La6Ni4N6SbP3 (Amm2)

La6Ni4N6SbP3 was derived from La3Ni2N3P2 (I4/mmm; itself a constructed crystal) by replacing 25% of the P by Sb in an ordered pattern.

Method
Structure relaxed by r2SCAN in a DFT program. Relaxed separately: the hybrid HSE06.

Computing times, on virtual CPUs of a shared AMD EPYC server
Method | k-points | One run
r2SCAN | 6×6×6 | 2.7 min on 2 CPUs
r2SCAN+rVV10 | 6×6×6 | 2.2 min on 2 CPUs
HSE06 | 6×6×6 | 1.8 min on 16 CPUs
PBEsol+DMFT (w2dynamics) | 6×6×6 | not given
One run is the wall time to compute the 20-atom cell from scratch, at fixed geometry with those k-points, plus any analysis of its bands, orbitals and charges, which differs between methods. DMFT's k-points and times are for primitive cells, which can have fewer atoms, and one run covers its bands and all the iterations of its loop.

The properties listed below are for a state with no moment on Ni. The formation energy's elemental references include orthorhombic P. HSE06 tends to make a metal's bands too wide and its moments too large, so a GGA is often nearer to measurement. The density of states is a broadened average over interpolated bands, and can be 20% or more from the value at the Fermi level itself.

Properties
Formation energy (eV/atom): r2SCAN gives −1.242, HSE06 gives −1.163
Volume per atom (Å³): r2SCAN gives 16.23, HSE06 gives 16.04
Density of states within 0.4 eV of E_F (states/eV per atom): r2SCAN gives 0.32, HSE06 gives 0.23

It has no band gap in r2SCAN, and the states at the Fermi level are mainly Ni d and La d. It has none in HSE06 either. Dynamical mean-field theory (PBEsol+DMFT in w2dynamics; U = 8.9 eV and J = 0.93 eV on Ni d; a static U of 6 eV on N p and 2 eV on P p and 2 eV on Sb p; no 4f states) describes the paramagnet at 600 K. Such results depend on U and J, and some true Mott insulators stay metals. The paramagnet is a Fermi liquid. It has a mass enhancement of 1.0 and no large unscreened d moment.

Stability
At 0 K, the machine-learned potential PET-OMat-S finds no imaginary vibration in a supercell of 80 atoms. Its r2SCAN energy of mixing from La3Ni2N3P2 and La3Ni2N3Sb2 in the I4/mmm structure is +12 meV/atom.

Structure
data_La6Ni4N6SbP3
_symmetry_space_group_name_H-M 'Amm2'
_symmetry_Int_Tables_number 38
_cell_length_a 5.46
_cell_length_b 5.452
_cell_length_c 21.81
_cell_angle_alpha 90
_cell_angle_beta 90
_cell_angle_gamma 90
loop_
_atom_site_label
_atom_site_fract_x
_atom_site_fract_y
_atom_site_fract_z
N1 0 0 0.501
N2 0.5 0 0.9998
N3 0 0 0.8964
N4 0.5 0 0.3848
N5 0.5 0 0.6136
N6 0 0 0.1157
Sb1 0 0 0.8016
P1 0.5 0 0.3057
P2 0.5 0 0.6924
P3 0 0 0.1938
Ni1 0.27 0.2312 0.2441
La1 0 0 0.0038
La2 0.5 0 0.5016
La3 0 0 0.6235
La4 0.5 0 0.1224
La5 0.5 0 0.8837
La6 0 0 0.3838